Relaxed structures from a DFT study of the reaction SiH2Cl2(g) → SiH2Cl* + Cl* (dissociative adsorption) at the two atoms of one dimer (bare Ge and bare Ge) on otherwise H-covered Si0.5Ge0.5(001)-2×1, strained to the lattice of Si (−2.0%)

They can include metastable forms and reference structures, such as a clean host or a free molecule. Learned potentials proposed many of the starting structures, and made any amorphous part.

A slab (Cl2Ge57H48Si56), relaxed in r2SCAN+rVV10 with the first 64 atoms held:
163
Lattice="15.3748 0 0 0 15.3748 0 0 0 27.5" pbc="T T F"
H 1.922 0.803 6.033
H 5.766 0.766 6
H 9.609 0.803 6.033
H 13.453 0.766 6
H 1.922 3.04 6.033
H 9.609 3.04 6.033
H 5.766 3.078 6
H 13.453 3.078 6
H 1.922 4.647 6.033
H 5.766 4.647 6.033
H 9.609 4.61 6
H 13.453 4.61 6
H 1.922 6.884 6.033
H 5.766 6.884 6.033
H 9.609 6.921 6
H 13.453 6.921 6
H 1.922 8.453 6
H 5.766 8.453 6
H 9.609 8.453 6
H 13.453 8.491 6.033
H 13.453 10.728 6.033
H 1.922 10.765 6
H 5.766 10.765 6
H 9.609 10.765 6
H 1.922 12.335 6.033
H 5.766 12.335 6.033
H 9.609 12.297 6
H 13.453 12.335 6.033
H 1.922 14.571 6.033
H 5.766 14.571 6.033
H 9.609 14.609 6
H 13.453 14.571 6.033
Si 1.922 1.922 7.018
Ge 5.766 1.922 7.018
Si 9.609 1.922 7.018
Ge 13.453 1.922 7.018
Si 1.922 5.766 7.018
Si 5.766 5.766 7.018
Ge 9.609 5.766 7.018
Ge 13.453 5.766 7.018
Ge 1.922 9.609 7.018
Ge 5.766 9.609 7.018
Ge 9.609 9.609 7.018
Si 13.453 9.609 7.018
Si 1.922 13.453 7.018
Si 5.766 13.453 7.018
Ge 9.609 13.453 7.018
Si 13.453 13.453 7.018
Si 0 1.922 8.424
Ge 3.844 1.922 8.424
Si 7.687 1.922 8.424
Ge 11.531 1.922 8.424
Ge 0 5.766 8.424
Si 3.844 5.766 8.424
Ge 7.687 5.766 8.424
Ge 11.531 5.766 8.424
Ge 0 9.609 8.424
Si 3.844 9.609 8.424
Si 7.687 9.609 8.424
Si 11.531 9.609 8.424
Ge 0 13.453 8.424
Ge 3.844 13.453 8.424
Si 7.687 13.453 8.424
Si 11.531 13.453 8.424
Si 7.68 0.001 9.781
Si 15.339 0.028 9.812
Ge 7.662 3.82 9.838
Si 11.584 3.844 9.829
Ge 15.322 3.814 9.841
Si 3.87 3.869 9.788
Ge 3.849 7.69 9.817
Ge 7.681 7.713 9.849
Ge 11.545 7.718 9.844
Si 15.373 7.688 9.819
Ge 3.855 11.499 9.837
Si 7.686 11.53 9.777
Si 11.537 11.531 9.779
Si 15.362 11.529 9.818
Ge 3.839 0 9.866
Ge 11.559 15.344 9.859
Si 1.895 7.713 11.144
Si 1.89 11.507 11.142
Si 9.606 11.54 11.1
Si 9.571 15.363 11.145
Si 1.867 0.02 11.153
Ge 1.954 3.822 11.154
Ge 9.651 3.819 11.177
Si 9.616 7.727 11.194
Si 13.488 -0.001 11.292
Ge 5.724 3.849 11.308
Si 13.426 3.809 11.298
Ge 5.756 7.697 11.338
Ge 13.495 7.706 11.298
Ge 5.812 11.516 11.291
Ge 13.448 11.543 11.261
Ge 5.802 15.369 11.295
Si 1.925 1.897 12.512
Si 9.592 1.875 12.503
Ge 1.917 5.795 12.517
Si 1.907 9.612 12.481
Si 9.562 9.652 12.478
Ge 1.899 13.447 12.486
Si 9.58 13.44 12.451
Ge 9.595 5.801 12.562
Si 13.442 1.904 12.687
Ge 13.506 5.737 12.749
Si 13.503 9.626 12.717
Si 13.486 13.472 12.699
Ge 5.723 1.916 12.785
Ge 5.785 5.764 12.81
Ge 5.789 9.62 12.824
Ge 5.778 13.442 12.784
Ge 11.442 13.454 13.947
Ge 0.065 1.948 14.002
Si 3.684 1.902 14.041
Ge 11.439 1.908 13.997
Si 0.108 9.61 13.989
Si 3.692 9.606 14.002
Ge 11.46 9.644 13.956
Si 0.067 13.42 14.01
Si 3.717 13.442 14.026
Si 7.835 13.428 14.014
Ge 7.795 1.893 14.065
Ge 11.501 5.704 14.132
Si 0.123 5.776 14.07
Ge 3.739 5.799 14.114
Si 7.842 9.563 14.077
Ge 7.795 5.873 14.187
Ge 10.493 7.699 15.019
Si 0.647 11.516 15.238
Si 8.371 11.519 15.247
Ge 3.09 3.809 15.34
Si 10.838 3.777 15.328
Si 0.657 3.86 15.295
Si 0.694 7.72 15.252
Si 3.093 7.754 15.296
Ge 3.088 11.521 15.279
Ge 10.803 11.545 15.292
Ge 0.639 15.341 15.295
Ge 3.127 15.35 15.31
Si 8.391 15.311 15.284
Ge 10.821 15.348 15.309
Ge 8.411 3.84 15.375
Ge 8.106 7.793 15.759
H 0.148 7.761 16.637
H 0.082 11.502 16.62
H 7.825 11.555 16.636
H 11.439 3.707 16.69
H 0.077 3.825 16.669
H 3.611 7.822 16.693
H 3.645 11.503 16.709
H 11.427 11.543 16.696
H 7.827 15.283 16.666
H 11.43 15.316 16.718
H 0.056 15.356 16.716
H 3.686 15.351 16.739
H 3.649 3.76 16.769
H 7.887 3.765 16.818
H 11.479 8.07 16.867
Cl 13.257 6.072 17.868
Si 12.27 7.83 18.116
Cl 13.55 9.393 18.309
H 11.39 7.742 19.29

A slab (Cl2Ge57H48Si56), relaxed in r2SCAN+rVV10 with the first 64 atoms held:
163
Lattice="15.3748 0 0 0 15.3748 0 0 0 27.5" pbc="T T F"
H 1.922 0.803 6.033
H 5.766 0.766 6
H 9.609 0.803 6.033
H 13.453 0.766 6
H 1.922 3.04 6.033
H 9.609 3.04 6.033
H 5.766 3.078 6
H 13.453 3.078 6
H 1.922 4.647 6.033
H 5.766 4.647 6.033
H 9.609 4.61 6
H 13.453 4.61 6
H 1.922 6.884 6.033
H 5.766 6.884 6.033
H 9.609 6.921 6
H 13.453 6.921 6
H 1.922 8.453 6
H 5.766 8.453 6
H 9.609 8.453 6
H 13.453 8.491 6.033
H 13.453 10.728 6.033
H 1.922 10.765 6
H 5.766 10.765 6
H 9.609 10.765 6
H 1.922 12.335 6.033
H 5.766 12.335 6.033
H 9.609 12.297 6
H 13.453 12.335 6.033
H 1.922 14.571 6.033
H 5.766 14.571 6.033
H 9.609 14.609 6
H 13.453 14.571 6.033
Si 1.922 1.922 7.018
Ge 5.766 1.922 7.018
Si 9.609 1.922 7.018
Ge 13.453 1.922 7.018
Si 1.922 5.766 7.018
Si 5.766 5.766 7.018
Ge 9.609 5.766 7.018
Ge 13.453 5.766 7.018
Ge 1.922 9.609 7.018
Ge 5.766 9.609 7.018
Ge 9.609 9.609 7.018
Si 13.453 9.609 7.018
Si 1.922 13.453 7.018
Si 5.766 13.453 7.018
Ge 9.609 13.453 7.018
Si 13.453 13.453 7.018
Si 0 1.922 8.424
Ge 3.844 1.922 8.424
Si 7.687 1.922 8.424
Ge 11.531 1.922 8.424
Ge 0 5.766 8.424
Si 3.844 5.766 8.424
Ge 7.687 5.766 8.424
Ge 11.531 5.766 8.424
Ge 0 9.609 8.424
Si 3.844 9.609 8.424
Si 7.687 9.609 8.424
Si 11.531 9.609 8.424
Ge 0 13.453 8.424
Ge 3.844 13.453 8.424
Si 7.687 13.453 8.424
Si 11.531 13.453 8.424
Si 7.679 0.001 9.781
Si 15.341 0.028 9.811
Ge 7.662 3.821 9.839
Si 11.583 3.844 9.829
Ge 15.324 3.814 9.84
Si 3.873 3.87 9.79
Si -0.001 7.687 9.818
Ge 3.851 7.69 9.818
Ge 7.678 7.713 9.848
Ge 11.544 7.718 9.843
Ge 3.856 11.498 9.839
Si 7.683 11.531 9.776
Si 11.536 11.531 9.779
Si 15.363 11.53 9.818
Ge 3.84 0 9.867
Ge 11.559 15.344 9.858
Si 1.896 7.712 11.143
Si 1.89 11.507 11.143
Si 9.603 11.543 11.097
Si 9.57 15.363 11.144
Si 1.868 0.019 11.154
Ge 1.956 3.821 11.155
Ge 9.652 3.823 11.179
Si 9.614 7.729 11.191
Si 13.427 3.807 11.294
Ge 5.725 3.852 11.314
Ge 5.757 7.697 11.343
Ge 13.496 7.705 11.294
Ge 5.812 11.513 11.296
Ge 13.447 11.544 11.258
Ge 5.803 15.368 11.297
Si 13.49 15.372 11.289
Si 1.926 1.896 12.514
Si 9.59 1.875 12.5
Ge 1.92 5.796 12.518
Si 1.907 9.61 12.482
Si 9.557 9.656 12.471
Ge 1.899 13.446 12.488
Si 9.579 13.441 12.451
Ge 9.591 5.807 12.563
Si 13.444 1.902 12.682
Ge 13.504 5.735 12.742
Si 13.498 9.626 12.709
Si 13.485 13.472 12.697
Ge 5.726 1.916 12.788
Ge 5.791 5.768 12.822
Ge 5.792 9.617 12.835
Ge 5.779 13.441 12.788
Ge 11.453 9.641 13.938
Ge 11.443 13.451 13.944
Ge 0.064 1.945 14.001
Si 3.686 1.9 14.043
Ge 11.441 1.903 13.988
Si 0.101 9.613 13.982
Si 3.688 9.604 14.008
Si 0.065 13.419 14.01
Si 3.716 13.44 14.029
Si 7.837 13.427 14.018
Ge 7.799 1.895 14.069
Ge 11.501 5.704 14.125
Si 0.12 5.772 14.064
Ge 3.738 5.801 14.12
Si 7.85 9.56 14.085
Ge 7.804 5.879 14.204
Ge 10.51 7.703 15.027
Si 0.68 7.72 15.244
Si 0.641 11.513 15.239
Ge 3.091 3.808 15.341
Si 10.848 3.772 15.317
Si 0.659 3.858 15.291
Si 3.08 7.753 15.303
Ge 3.082 11.52 15.282
Si 8.38 11.518 15.251
Ge 10.812 11.539 15.285
Ge 0.638 15.339 15.296
Ge 3.126 15.348 15.312
Si 8.395 15.311 15.286
Ge 10.825 15.346 15.306
Ge 8.422 3.839 15.382
Ge 8.128 7.799 15.779
H 0.112 7.764 16.628
H 0.067 11.487 16.616
H 7.842 11.55 16.643
H 11.467 3.697 16.67
H 0.077 3.829 16.667
H 13.391 5.764 16.723
H 3.592 7.82 16.703
H 3.636 11.502 16.713
H 11.445 11.536 16.684
H 7.834 15.284 16.668
H 11.437 15.32 16.714
H 0.054 15.356 16.716
H 3.684 15.351 16.742
H 3.644 3.76 16.773
H 7.906 3.762 16.827
Cl 12.337 8.353 17.406
Si 13.115 6.523 17.956
H 14.306 6.78 18.78
Cl 11.733 5.531 19.072

A slab (Cl2Ge57H48Si56), relaxed in r2SCAN+rVV10 with the first 64 atoms held:
163
Lattice="15.3748 0 0 0 15.3748 0 0 0 27.5" pbc="T T F"
H 1.922 0.803 6.033
H 5.766 0.766 6
H 9.609 0.803 6.033
H 13.453 0.766 6
H 1.922 3.04 6.033
H 9.609 3.04 6.033
H 5.766 3.078 6
H 13.453 3.078 6
H 1.922 4.647 6.033
H 5.766 4.647 6.033
H 9.609 4.61 6
H 13.453 4.61 6
H 1.922 6.884 6.033
H 5.766 6.884 6.033
H 9.609 6.921 6
H 13.453 6.921 6
H 1.922 8.453 6
H 5.766 8.453 6
H 9.609 8.453 6
H 13.453 8.491 6.033
H 13.453 10.728 6.033
H 1.922 10.765 6
H 5.766 10.765 6
H 9.609 10.765 6
H 1.922 12.335 6.033
H 5.766 12.335 6.033
H 9.609 12.297 6
H 13.453 12.335 6.033
H 1.922 14.571 6.033
H 5.766 14.571 6.033
H 9.609 14.609 6
H 13.453 14.571 6.033
Si 1.922 1.922 7.018
Ge 5.766 1.922 7.018
Si 9.609 1.922 7.018
Ge 13.453 1.922 7.018
Si 1.922 5.766 7.018
Si 5.766 5.766 7.018
Ge 9.609 5.766 7.018
Ge 13.453 5.766 7.018
Ge 1.922 9.609 7.018
Ge 5.766 9.609 7.018
Ge 9.609 9.609 7.018
Si 13.453 9.609 7.018
Si 1.922 13.453 7.018
Si 5.766 13.453 7.018
Ge 9.609 13.453 7.018
Si 13.453 13.453 7.018
Si 0 1.922 8.424
Ge 3.844 1.922 8.424
Si 7.687 1.922 8.424
Ge 11.531 1.922 8.424
Ge 0 5.766 8.424
Si 3.844 5.766 8.424
Ge 7.687 5.766 8.424
Ge 11.531 5.766 8.424
Ge 0 9.609 8.424
Si 3.844 9.609 8.424
Si 7.687 9.609 8.424
Si 11.531 9.609 8.424
Ge 0 13.453 8.424
Ge 3.844 13.453 8.424
Si 7.687 13.453 8.424
Si 11.531 13.453 8.424
Si 7.681 0.002 9.782
Si 15.341 0.028 9.811
Ge 7.659 3.819 9.838
Si 11.583 3.843 9.828
Ge 15.324 3.813 9.84
Si 3.871 3.87 9.79
Si -0.001 7.688 9.817
Ge 3.85 7.69 9.818
Ge 7.678 7.714 9.848
Ge 11.544 7.718 9.843
Ge 3.856 11.498 9.839
Si 7.684 11.53 9.778
Si 11.536 11.531 9.779
Si 15.364 11.529 9.818
Ge 3.841 0 9.867
Ge 11.559 15.344 9.859
Si 1.896 7.713 11.143
Si 1.891 11.506 11.143
Si 9.605 11.54 11.1
Si 9.572 15.365 11.147
Si 1.868 0.02 11.154
Ge 1.955 3.823 11.155
Ge 9.649 3.818 11.175
Si 9.614 7.729 11.19
Si 13.489 0 11.289
Si 13.426 3.807 11.293
Ge 5.723 3.851 11.313
Ge 5.756 7.698 11.343
Ge 13.496 7.706 11.293
Ge 5.812 11.512 11.297
Ge 13.448 11.544 11.257
Ge 5.803 15.369 11.298
Si 9.579 13.442 12.45
Si 1.926 1.897 12.513
Si 9.594 1.877 12.507
Ge 1.918 5.797 12.518
Si 1.907 9.61 12.482
Si 9.561 9.653 12.477
Ge 1.9 13.447 12.487
Ge 9.59 5.801 12.554
Si 13.443 1.904 12.686
Ge 13.506 5.735 12.739
Si 13.501 9.627 12.709
Si 13.489 13.474 12.694
Ge 5.725 1.917 12.789
Ge 5.783 5.767 12.819
Ge 5.79 9.616 12.837
Ge 5.778 13.441 12.787
Ge 11.461 9.638 13.948
Ge 11.446 13.46 13.939
Ge 0.065 1.948 14.001
Si 3.684 1.902 14.044
Ge 11.443 1.912 14.002
Si 0.104 9.61 13.983
Si 3.686 9.601 14.011
Si 0.066 13.42 14.01
Si 3.715 13.441 14.029
Si 7.837 13.428 14.018
Ge 7.799 1.895 14.07
Ge 11.497 5.703 14.11
Si 0.119 5.775 14.063
Ge 3.733 5.802 14.122
Si 7.85 9.557 14.086
Ge 7.8 5.871 14.188
Ge 10.517 7.695 15.03
Si 0.641 11.514 15.236
Si 8.382 11.519 15.249
Ge 3.086 3.809 15.342
Si 10.847 3.787 15.328
Si 0.653 3.862 15.293
Si 0.668 7.719 15.255
Si 3.07 7.753 15.307
Ge 3.082 11.521 15.282
Ge 10.816 11.547 15.277
Ge 0.638 15.341 15.295
Ge 3.126 15.35 15.311
Si 8.395 15.311 15.286
Ge 10.825 15.349 15.308
Ge 8.42 3.841 15.38
Ge 8.126 7.783 15.764
H 0.086 7.758 16.631
H 0.068 11.49 16.614
H 7.849 11.554 16.644
H 11.46 3.74 16.688
H 0.067 3.833 16.665
H 3.59 7.82 16.705
H 3.635 11.504 16.714
H 11.45 11.554 16.681
H 7.834 15.281 16.669
H 11.436 15.309 16.717
H 0.054 15.356 16.716
H 3.684 15.351 16.741
H 3.642 3.76 16.772
H 7.894 3.771 16.822
Cl 12.048 8.068 17.491
H 9.688 9.705 17.741
Si 10.664 9.087 18.65
H 11.432 10.048 19.458
Cl 9.725 7.763 19.869
